Relaxed structures: Pnma YAlO3(001) on R3m GeTe(11-20)

2 cells of YAlO3(001) on 3 of GeTe(11-20), with [010] along [1-100]; the film is strained by +1.3% and −1.7% in the plane and +0.3% along its normal. The learned potential PET-MAD placed the film on the substrate, for up to three pairs of terminations. DFT then relaxed up to 6 Å on each side of the interface, with the rest of the substrate held and the rest of the film rigid, and the same atoms of each slab alone.

The interface (28 Al, 33 Ge, 84 O, 33 Te and 28 Y atoms), relaxed in r2SCAN+rVV10:
206
Lattice="-4.0385 6.0019 0 -8.92 -6.0019 0 0 0 53.76" pbc="T T F"
Te -9.135 -3.241 6.631
Te -8.854 2.761 6.631
Te -4.534 2.761 6.631
Ge -8.939 0.068 6.9
Ge -4.619 0.068 6.9
Ge -0.3 0.068 6.9
Ge -6.84 -3.065 8.511
Ge -6.559 2.937 8.511
Ge -2.24 2.937 8.511
Te -11.156 -0.219 8.704
Te -6.836 -0.219 8.704
Te -2.517 -0.219 8.704
Te -9.098 -3.207 10.898
Te -4.778 -3.207 10.898
Te -4.497 2.795 10.898
Ge -8.726 0.078 10.976
Ge -4.406 0.078 10.976
Ge -0.087 0.078 10.976
Ge -6.639 -3.014 12.961
Te -11.106 -0.207 12.961
Te -6.787 -0.207 12.961
Te -2.467 -0.207 12.961
Ge -6.358 2.988 12.961
Ge -2.038 2.988 12.961
Te -9.087 -3.208 15.049
Te -4.768 -3.208 15.049
Ge -8.658 -0.013 15.049
Ge -4.338 -0.013 15.049
Ge -0.019 -0.013 15.049
Te -4.487 2.794 15.049
Ge -6.639 -3.014 17.138
Te -11.106 -0.207 17.138
Te -6.787 -0.207 17.138
Te -2.467 -0.207 17.138
Ge -6.358 2.988 17.138
Ge -2.038 2.988 17.138
Te -9.087 -3.208 19.226
Te -4.768 -3.208 19.226
Ge -8.658 -0.013 19.226
Ge -4.338 -0.013 19.226
Ge -0.019 -0.013 19.226
Te -4.487 2.794 19.226
Ge -6.639 -3.014 21.314
Te -11.106 -0.207 21.314
Te -6.787 -0.207 21.314
Te -2.467 -0.207 21.314
Ge -6.358 2.988 21.314
Ge -2.038 2.988 21.314
Ge -8.774 0.027 23.278
Ge -4.38 0.058 23.334
Te -8.754 2.759 23.313
Te -9.129 -3.217 23.385
Te -4.511 2.807 23.396
Ge -4.055 5.985 23.443
Ge -6.697 -3.271 25.427
Te -2.561 -0.194 25.471
Ge -2.1 2.993 25.529
Te -11.166 -0.201 25.597
Ge -6.566 2.929 25.661
Te -6.643 -0.236 25.804
Te -8.945 -3.131 27.337
Te -4.873 -3.264 27.373
Ge -4.415 0.149 27.359
Ge -0.278 0.206 27.711
Te -4.584 2.832 27.676
Ge -8.073 0.301 28.118
O -6.754 0.767 29.537
O -8.785 -5.56 29.634
O -11.003 -2.123 29.832
O -4.232 -2.445 29.981
O -2.262 1.285 30.27
Y -9.265 -3.353 30.415
O -6.701 -1.703 30.358
Y -4.76 -0.381 30.382
Y -10.884 -0.159 30.635
Y -6.392 2.814 30.573
Al -3.238 2.807 30.714
Al -5.685 -3.142 30.827
Al -7.74 -0.26 30.78
Al -1.28 -0.159 30.789
O -9.017 1.129 30.97
O -4.562 4.156 30.96
O -7.302 -3.904 31.622
O -4.535 1.605 31.585
O -8.979 -1.395 31.654
O -2.831 -0.853 31.665
O -6.772 0.159 32.239
O -0.577 0.588 32.256
O -2.357 3.102 32.31
O -5.101 -2.477 32.406
O -11.172 -0.34 32.816
O -6.699 2.688 32.799
Al -8.038 -4.752 33.23
Y -7.097 -1.923 33.194
Al -10.072 -1.784 33.249
Al -3.587 -1.751 33.236
Y -2.621 1.062 33.187
Al -5.594 1.241 33.224
Y -8.58 1.424 33.348
Y -4.137 4.403 33.322
O -8.937 -3.186 33.678
O -4.479 -0.174 33.675
O -6.56 -4.147 34.308
O -2.094 -1.137 34.305
O -8.926 -0.622 34.303
O -4.464 2.379 34.295
O -8.772 -5.646 34.786
O -4.292 -2.638 34.826
O -11.149 -2.106 34.804
O -6.695 0.893 34.781
O -6.71 -1.69 35.406
O -2.25 1.311 35.406
Al -5.807 -3.261 35.842
Al -7.826 -0.26 35.843
Al -1.347 -0.26 35.842
Y -10.82 -0.095 35.787
Al -3.366 2.741 35.843
Y -6.36 2.906 35.787
Y -9.29 -3.426 35.9
Y -4.83 -0.425 35.9
O -8.941 1.17 36.279
O -4.481 4.171 36.279
O -7.296 -3.88 36.908
O -8.956 -1.404 36.911
O -2.836 -0.879 36.908
O -4.496 1.597 36.911
O -5.065 -2.379 37.37
O -6.726 0.096 37.368
O -0.605 0.622 37.37
O -2.266 3.097 37.368
O -11.172 -0.331 37.999
O -6.712 2.67 37.999
Al -8.036 -4.761 38.436
Y -7.059 -1.926 38.379
Al -10.055 -1.76 38.436
Al -3.576 -1.76 38.436
Y -2.599 1.075 38.379
Al -5.595 1.241 38.436
Y -8.589 1.406 38.491
Y -4.129 4.407 38.491
O -8.938 -3.19 38.873
O -4.478 -0.189 38.873
O -6.545 -4.142 39.499
O -2.085 -1.141 39.499
O -8.923 -0.615 39.503
O -4.463 2.386 39.503
O -8.777 -5.641 39.963
O -4.317 -2.641 39.963
O -11.153 -2.116 39.961
O -6.693 0.885 39.961
O -6.71 -1.69 40.591
O -2.25 1.311 40.591
Al -5.807 -3.261 41.027
Al -7.826 -0.26 41.027
Al -1.347 -0.26 41.027
Y -10.82 -0.095 40.971
Al -3.366 2.741 41.027
Y -6.36 2.906 40.971
Y -9.29 -3.426 41.085
Y -4.83 -0.425 41.085
O -8.941 1.17 41.464
O -4.481 4.171 41.464
O -7.304 -3.876 42.073
O -8.958 -1.415 42.075
O -2.844 -0.875 42.073
O -4.498 1.586 42.075
O -5.068 -2.364 42.547
O -6.715 0.086 42.545
O -0.608 0.637 42.547
O -2.255 3.087 42.545
O -11.187 -0.342 43.191
O -6.727 2.659 43.191
Al -8.048 -4.767 43.622
Y -7.045 -1.915 43.566
Al -10.064 -1.769 43.621
Al -3.588 -1.766 43.622
Y -2.585 1.086 43.566
Al -5.604 1.232 43.621
Y -8.578 1.413 43.707
Y -4.118 4.414 43.707
O -8.92 -3.177 44.058
O -4.46 -0.176 44.058
O -6.562 -4.109 44.596
O -2.102 -1.107 44.596
O -8.896 -0.642 44.597
O -4.436 2.359 44.597
O -8.852 -5.631 45.167
O -4.392 -2.631 45.167
O -11.167 -2.189 45.166
O -6.707 0.812 45.166
O -6.64 -1.642 46.114
O -2.18 1.359 46.114
Al -5.934 -3.398 46.161
Al -1.474 -0.397 46.161
Al -7.999 -0.329 46.162
Al -3.539 2.672 46.162
Y -9.178 -3.349 46.264
Y -4.718 -0.348 46.264
Y -10.883 -0.139 46.283
Y -6.423 2.862 46.283
O -8.846 1.232 46.596
O -4.386 4.233 46.596
O -7.339 -4.137 47.102
O -9.215 -1.351 47.103
O -2.879 -1.136 47.102
O -4.755 1.65 47.103

The strained slab of Pnma YAlO3(001) alone (28 Al, 84 O and 28 Y atoms), relaxed in r2SCAN+rVV10:
140
Lattice="-4.0385 6.0019 0 -8.92 -6.0019 0 0 0 30.72" pbc="T T F"
O -8.708 -5.314 6.692
O -4.249 -2.311 6.691
O -10.806 -2.195 6.692
O -6.344 0.804 6.691
O -6.989 -1.892 7.028
O -2.525 1.111 7.027
Y -8.895 -3.174 7.275
Y -4.428 -0.169 7.268
Y -10.891 -0.158 7.547
Y -6.435 2.841 7.547
Al -5.628 -3.064 7.607
Al -7.561 -0.191 7.607
Al -1.167 -0.065 7.608
O -8.965 1.137 7.62
Al -3.103 2.812 7.608
O -4.509 4.136 7.621
O -7.193 -3.911 8.635
O -8.936 -1.321 8.636
O -2.735 -0.909 8.634
O -4.475 1.678 8.634
O -5.066 -2.445 9.199
O -6.776 0.096 9.199
O -0.607 0.557 9.199
O -2.315 3.097 9.199
O -11.192 -0.361 9.725
O -6.731 2.641 9.725
Y -7.066 -1.944 10.139
Y -2.606 1.056 10.138
Al -8.046 -4.77 10.164
Al -10.052 -1.788 10.164
Al -3.586 -1.769 10.164
Al -5.592 1.213 10.164
Y -8.618 1.371 10.217
Y -4.158 4.372 10.219
O -8.928 -3.197 10.608
O -4.469 -0.197 10.609
O -6.555 -4.175 11.249
O -2.095 -1.174 11.248
O -8.94 -0.631 11.25
O -4.48 2.37 11.249
O -8.78 -5.668 11.712
O -4.319 -2.667 11.712
O -11.162 -2.129 11.712
O -6.702 0.872 11.712
O -6.715 -1.709 12.339
O -2.256 1.291 12.339
Y -10.826 -0.114 12.72
Y -6.366 2.887 12.72
Y -9.296 -3.445 12.833
Al -5.812 -3.28 12.775
Y -4.836 -0.444 12.833
Al -7.832 -0.279 12.776
Al -1.352 -0.279 12.775
Al -3.372 2.722 12.776
O -8.947 1.151 13.212
O -4.487 4.152 13.212
O -7.301 -3.899 13.841
O -8.962 -1.423 13.844
O -2.841 -0.898 13.841
O -4.502 1.578 13.844
O -5.071 -2.398 14.303
O -6.732 0.077 14.301
O -0.611 0.603 14.303
O -2.272 3.078 14.301
O -11.178 -0.35 14.932
O -6.718 2.651 14.932
Y -7.064 -1.945 15.312
Y -2.604 1.056 15.312
Al -8.042 -4.78 15.369
Al -10.061 -1.779 15.369
Al -3.582 -1.779 15.369
Al -5.601 1.222 15.369
Y -8.595 1.387 15.424
Y -4.135 4.388 15.424
O -8.944 -3.209 15.806
O -4.484 -0.208 15.806
O -6.551 -4.161 16.432
O -2.091 -1.16 16.432
O -8.929 -0.634 16.436
O -4.469 2.367 16.436
O -8.782 -5.661 16.896
O -4.322 -2.66 16.896
O -11.159 -2.135 16.894
O -6.699 0.866 16.894
O -6.715 -1.709 17.524
O -2.256 1.291 17.524
Y -10.826 -0.114 17.904
Y -6.366 2.887 17.904
Y -9.296 -3.445 18.018
Al -5.812 -3.28 17.96
Y -4.836 -0.444 18.018
Al -7.832 -0.279 17.96
Al -1.352 -0.279 17.96
Al -3.372 2.722 17.96
O -8.947 1.151 18.397
O -4.487 4.152 18.397
O -7.31 -3.896 19.006
O -8.964 -1.434 19.009
O -2.85 -0.895 19.006
O -4.504 1.567 19.009
O -5.074 -2.383 19.48
O -6.721 0.067 19.478
O -0.614 0.618 19.48
O -2.261 3.068 19.478
O -11.193 -0.361 20.125
O -6.733 2.64 20.125
Y -7.051 -1.934 20.5
Y -2.591 1.067 20.5
Al -8.053 -4.786 20.555
Al -10.07 -1.788 20.554
Al -3.593 -1.785 20.555
Al -5.61 1.213 20.554
Y -8.584 1.394 20.64
Y -4.124 4.395 20.64
O -8.926 -3.196 20.991
O -4.466 -0.195 20.991
O -6.568 -4.128 21.529
O -2.108 -1.127 21.529
O -8.902 -0.661 21.53
O -4.442 2.34 21.53
O -8.857 -5.651 22.1
O -4.397 -2.65 22.1
O -11.173 -2.208 22.099
O -6.713 0.793 22.099
O -6.645 -1.662 23.047
O -2.185 1.339 23.047
Al -5.94 -3.417 23.094
Al -1.48 -0.416 23.094
Al -8.005 -0.349 23.095
Al -3.545 2.652 23.095
Y -9.183 -3.368 23.197
Y -4.723 -0.367 23.197
Y -10.889 -0.158 23.216
Y -6.429 2.842 23.216
O -8.852 1.213 23.529
O -4.391 4.214 23.529
O -7.345 -4.157 24.035
O -9.221 -1.37 24.037
O -2.885 -1.156 24.035
O -4.761 1.631 24.037

The interface (28 Al, 33 Ge, 84 O, 33 Te and 28 Y atoms), relaxed in r2SCAN+rVV10:
206
Lattice="-4.0385 6.0019 0 -8.92 -6.0019 0 0 0 53.76" pbc="T T F"
Te -9.135 -3.241 6.642
Te -8.854 2.761 6.642
Te -4.534 2.761 6.642
Ge -8.939 0.068 6.912
Ge -4.619 0.068 6.912
Ge -0.3 0.068 6.912
Ge -6.84 -3.065 8.523
Ge -6.559 2.937 8.523
Ge -2.24 2.937 8.523
Te -11.156 -0.219 8.716
Te -6.836 -0.219 8.716
Te -2.517 -0.219 8.716
Te -9.098 -3.207 10.909
Te -4.778 -3.207 10.909
Te -4.497 2.795 10.909
Ge -8.726 0.078 10.988
Ge -4.406 0.078 10.988
Ge -0.087 0.078 10.988
Ge -6.639 -3.014 12.973
Te -11.106 -0.207 12.973
Te -6.787 -0.207 12.973
Te -2.467 -0.207 12.973
Ge -6.358 2.988 12.973
Ge -2.038 2.988 12.973
Te -9.087 -3.208 15.061
Te -4.768 -3.208 15.061
Ge -8.658 -0.013 15.061
Ge -4.338 -0.013 15.061
Ge -0.019 -0.013 15.061
Te -4.487 2.794 15.061
Ge -6.639 -3.014 17.149
Te -11.106 -0.207 17.149
Te -6.787 -0.207 17.149
Te -2.467 -0.207 17.149
Ge -6.358 2.988 17.149
Ge -2.038 2.988 17.149
Te -9.087 -3.208 19.238
Te -4.768 -3.208 19.238
Ge -8.658 -0.013 19.238
Ge -4.338 -0.013 19.238
Ge -0.019 -0.013 19.238
Te -4.487 2.794 19.238
Ge -6.639 -3.014 21.326
Te -11.106 -0.207 21.326
Te -6.787 -0.207 21.326
Te -2.467 -0.207 21.326
Ge -6.358 2.988 21.326
Ge -2.038 2.988 21.326
Ge -8.737 0.048 23.309
Te -9.1 -3.221 23.386
Ge -4.346 0.004 23.366
Ge -0.012 0.003 23.426
Te -8.785 2.776 23.363
Te -4.546 2.787 23.412
Te -11.061 -0.208 25.549
Te -2.506 -0.249 25.516
Ge -2.184 2.949 25.482
Ge -6.759 -3.15 25.591
Te -6.733 -0.251 25.608
Ge -6.511 2.921 25.579
Te -9.085 -3.093 27.271
Ge -4.495 0.034 27.274
Te -4.564 2.681 27.523
Te -8.902 2.712 27.626
Ge -8.608 -5.638 27.792
Ge -8.263 0.11 27.877
O -7.552 -4.852 29.287
O -6.954 0.396 29.337
O -2.979 -1.641 29.43
O -11.176 -2.489 29.599
O -2.373 0.983 30.032
O -7.011 -2.097 30.062
Y -4.923 -0.855 30.262
Y -6.588 2.431 30.273
Y -9.448 -3.725 30.366
Al -6.32 -3.74 30.39
Al -1.861 -0.679 30.498
Y -11.197 -0.636 30.543
Al -3.435 2.448 30.466
Al -7.973 -0.617 30.552
O -9.265 0.766 30.715
O -4.701 3.888 30.759
O -4.759 1.263 31.262
O -9.216 -1.722 31.482
O -7.502 -4.145 31.697
O -5.19 -2.732 31.763
O -3.074 -1.03 31.771
O -0.72 0.274 31.853
O -7.011 -0.195 32.017
O -2.578 2.798 32.091
O -6.914 2.36 32.544
O -11.391 -0.66 32.728
Y -7.239 -2.258 32.989
Al -3.817 -2.077 33.039
Y -2.817 0.777 33.022
Al -5.855 0.907 33.027
Al -8.286 -5.077 33.077
Al -10.294 -2.107 33.107
Y -8.854 1.083 33.059
Y -4.408 4.081 33.084
O -9.197 -3.517 33.515
O -4.788 -0.521 33.502
O -9.146 -0.942 34.106
O -4.696 2.047 34.067
O -6.791 -4.478 34.156
O -2.345 -1.506 34.175
O -4.595 -2.99 34.511
O -0.143 0.029 34.563
O -6.962 0.587 34.573
O -2.475 3.554 34.627
O -6.965 -2.02 35.215
O -2.505 0.981 35.215
Y -11.075 -0.425 35.596
Y -6.615 2.576 35.596
Y -9.545 -3.756 35.709
Al -6.062 -3.591 35.651
Y -5.085 -0.755 35.709
Al -8.081 -0.59 35.652
Al -1.601 -0.59 35.651
Al -3.621 2.411 35.652
O -9.196 0.84 36.088
O -4.736 3.841 36.088
O -7.551 -4.209 36.717
O -9.211 -1.733 36.72
O -3.091 -1.208 36.717
O -4.751 1.268 36.72
O -5.32 -2.708 37.179
O -6.981 -0.233 37.178
O -0.86 0.293 37.179
O -2.521 2.768 37.178
O -11.427 -0.66 37.808
O -6.967 2.341 37.808
Al -8.291 -5.09 38.246
Y -7.314 -2.256 38.188
Al -10.31 -2.089 38.245
Al -3.831 -2.089 38.246
Y -2.853 0.745 38.188
Al -5.85 0.912 38.245
Y -8.844 1.076 38.301
Y -4.384 4.077 38.301
O -9.193 -3.52 38.682
O -4.733 -0.519 38.682
O -6.8 -4.472 39.309
O -2.34 -1.471 39.309
O -9.178 -0.945 39.312
O -4.718 2.056 39.312
O -4.572 -2.97 39.772
O -0.112 0.031 39.772
O -6.948 0.555 39.77
O -2.488 3.556 39.77
O -6.965 -2.02 40.4
O -2.505 0.981 40.4
Al -6.062 -3.591 40.836
Al -8.081 -0.59 40.837
Al -1.601 -0.59 40.836
Y -11.075 -0.425 40.781
Al -3.621 2.411 40.837
Y -6.615 2.576 40.781
Y -9.545 -3.756 40.894
Y -5.085 -0.755 40.894
O -9.196 0.84 41.273
O -4.736 3.841 41.273
O -7.521 -4.193 41.94
O -9.215 -1.749 41.884
O -3.061 -1.192 41.94
O -4.755 1.252 41.884
O -5.32 -2.671 42.302
O -0.86 0.33 42.302
O -7.004 -0.241 42.399
O -2.544 2.76 42.399
O -11.405 -0.671 42.977
O -6.945 2.33 42.977
Al -8.295 -5.099 43.419
Y -7.278 -2.263 43.447
Al -10.315 -2.085 43.419
Al -3.835 -2.098 43.419
Y -2.818 0.738 43.447
Al -5.856 0.916 43.419
Y -8.897 1.054 43.489
Y -4.437 4.055 43.489
O -9.229 -3.52 43.86
O -4.769 -0.519 43.86
O -9.132 -0.986 44.434
O -4.672 2.015 44.434
O -6.935 -4.46 44.648
O -2.475 -1.458 44.648
O -4.641 -3.084 44.713
O -0.181 -0.083 44.713
O -6.987 0.52 45.125
O -2.527 3.521 45.125
O -6.957 -2.02 45.922
O -2.497 0.981 45.922
Al -8.293 -0.615 46.023
Al -3.833 2.386 46.023
Y -9.471 -3.547 46.085
Al -5.702 -3.412 46.095
Y -5.011 -0.546 46.085
Y -11.194 -0.362 46.142
Al -1.242 -0.411 46.095
Y -6.734 2.639 46.142
O -9.272 0.908 46.505
O -4.812 3.909 46.505
O -9.467 -1.62 46.99
O -5.007 1.381 46.99
O -8.946 -5.426 47.107
O -4.486 -2.425 47.107

The strained slab of Pnma YAlO3(001) alone (28 Al, 84 O and 28 Y atoms), relaxed in r2SCAN+rVV10:
140
Lattice="-4.0385 6.0019 0 -8.92 -6.0019 0 0 0 32" pbc="T T F"
O -7.651 -4.82 7.152
O -11.164 -2.622 7.234
O -3.191 -1.819 7.153
O -6.704 0.379 7.235
O -6.884 -2.139 7.73
O -2.425 0.863 7.73
Y -9.441 -3.866 8.107
Al -6.446 -3.827 8.134
Y -4.981 -0.865 8.107
Al -1.986 -0.825 8.134
Y -11.169 -0.704 8.143
Y -6.709 2.297 8.143
Al -7.872 -0.606 8.212
Al -3.412 2.396 8.212
O -9.19 0.841 8.319
O -4.729 3.842 8.319
O -9.181 -1.715 9.084
O -4.721 1.286 9.084
O -7.488 -4.106 9.534
O -3.028 -1.105 9.534
O -5.19 -2.733 9.62
O -0.73 0.268 9.62
O -7.022 -0.213 9.792
O -2.562 2.788 9.793
O -11.385 -0.678 10.371
O -6.925 2.323 10.371
Al -8.287 -5.1 10.824
Y -7.252 -2.251 10.759
Al -10.308 -2.113 10.829
Al -3.827 -2.099 10.824
Y -2.792 0.75 10.759
Al -5.848 0.888 10.829
Y -8.889 1.074 10.786
Y -4.428 4.075 10.786
O -9.218 -3.522 11.26
O -4.758 -0.521 11.26
O -9.154 -0.954 11.831
O -4.694 2.047 11.831
O -6.797 -4.52 11.934
O -2.337 -1.519 11.934
O -4.594 -3.001 12.301
O -0.134 0 12.301
O -6.95 0.553 12.35
O -2.49 3.554 12.35
O -6.963 -2.036 12.971
O -2.503 0.965 12.971
Al -6.059 -3.607 13.407
Al -8.079 -0.606 13.407
Al -1.599 -0.606 13.407
Y -11.073 -0.441 13.351
Al -3.619 2.395 13.407
Y -6.613 2.56 13.351
Y -9.543 -3.772 13.465
Y -5.083 -0.771 13.465
O -9.194 0.824 13.844
O -4.734 3.825 13.844
O -7.548 -4.226 14.472
O -9.209 -1.75 14.476
O -3.088 -1.225 14.472
O -4.749 1.251 14.476
O -5.318 -2.725 14.935
O -6.979 -0.25 14.933
O -0.858 0.276 14.935
O -2.519 2.751 14.933
O -11.425 -0.677 15.564
O -6.965 2.324 15.564
Y -7.311 -2.272 15.944
Y -2.851 0.729 15.944
Al -8.289 -5.107 16.001
Al -10.307 -2.106 16.001
Al -3.829 -2.106 16.001
Al -5.848 0.895 16.001
Y -8.842 1.06 16.056
Y -4.382 4.061 16.056
O -9.191 -3.536 16.437
O -4.731 -0.535 16.437
O -6.798 -4.488 17.064
O -2.338 -1.487 17.064
O -9.176 -0.961 17.067
O -4.716 2.04 17.067
O -4.569 -2.987 17.528
O -0.109 0.014 17.528
O -6.946 0.539 17.526
O -2.486 3.54 17.526
O -6.963 -2.036 18.156
O -2.503 0.965 18.156
Y -11.073 -0.441 18.536
Y -6.613 2.56 18.536
Y -9.543 -3.772 18.65
Al -6.059 -3.607 18.592
Y -5.083 -0.771 18.65
Al -8.079 -0.606 18.592
Al -1.599 -0.606 18.592
Al -3.619 2.395 18.592
O -9.194 0.824 19.029
O -4.734 3.825 19.029
O -9.212 -1.765 19.64
O -4.752 1.236 19.64
O -7.519 -4.209 19.696
O -3.059 -1.208 19.696
O -5.318 -2.687 20.057
O -0.858 0.314 20.057
O -7.002 -0.258 20.155
O -2.542 2.743 20.155
O -11.403 -0.687 20.732
O -6.943 2.314 20.732
Al -8.293 -5.116 21.174
Y -7.276 -2.279 21.203
Al -10.313 -2.101 21.174
Al -3.833 -2.115 21.174
Y -2.816 0.722 21.203
Al -5.853 0.9 21.174
Y -8.895 1.038 21.245
Y -4.435 4.039 21.245
O -9.227 -3.536 21.616
O -4.767 -0.535 21.616
O -9.13 -1.002 22.189
O -4.67 1.999 22.189
O -6.933 -4.476 22.404
O -2.473 -1.475 22.404
O -4.639 -3.1 22.469
O -0.179 -0.099 22.469
O -6.985 0.504 22.881
O -2.525 3.505 22.881
O -6.954 -2.037 23.678
O -2.494 0.964 23.678
Y -9.469 -3.563 23.841
Al -8.291 -0.632 23.779
Y -5.009 -0.562 23.841
Al -3.831 2.369 23.779
Al -5.699 -3.428 23.85
Y -11.192 -0.378 23.898
Al -1.239 -0.427 23.85
Y -6.732 2.623 23.898
O -9.27 0.891 24.26
O -4.81 3.892 24.26
O -9.465 -1.636 24.745
O -5.005 1.365 24.745
O -8.944 -5.443 24.862
O -4.484 -2.442 24.862
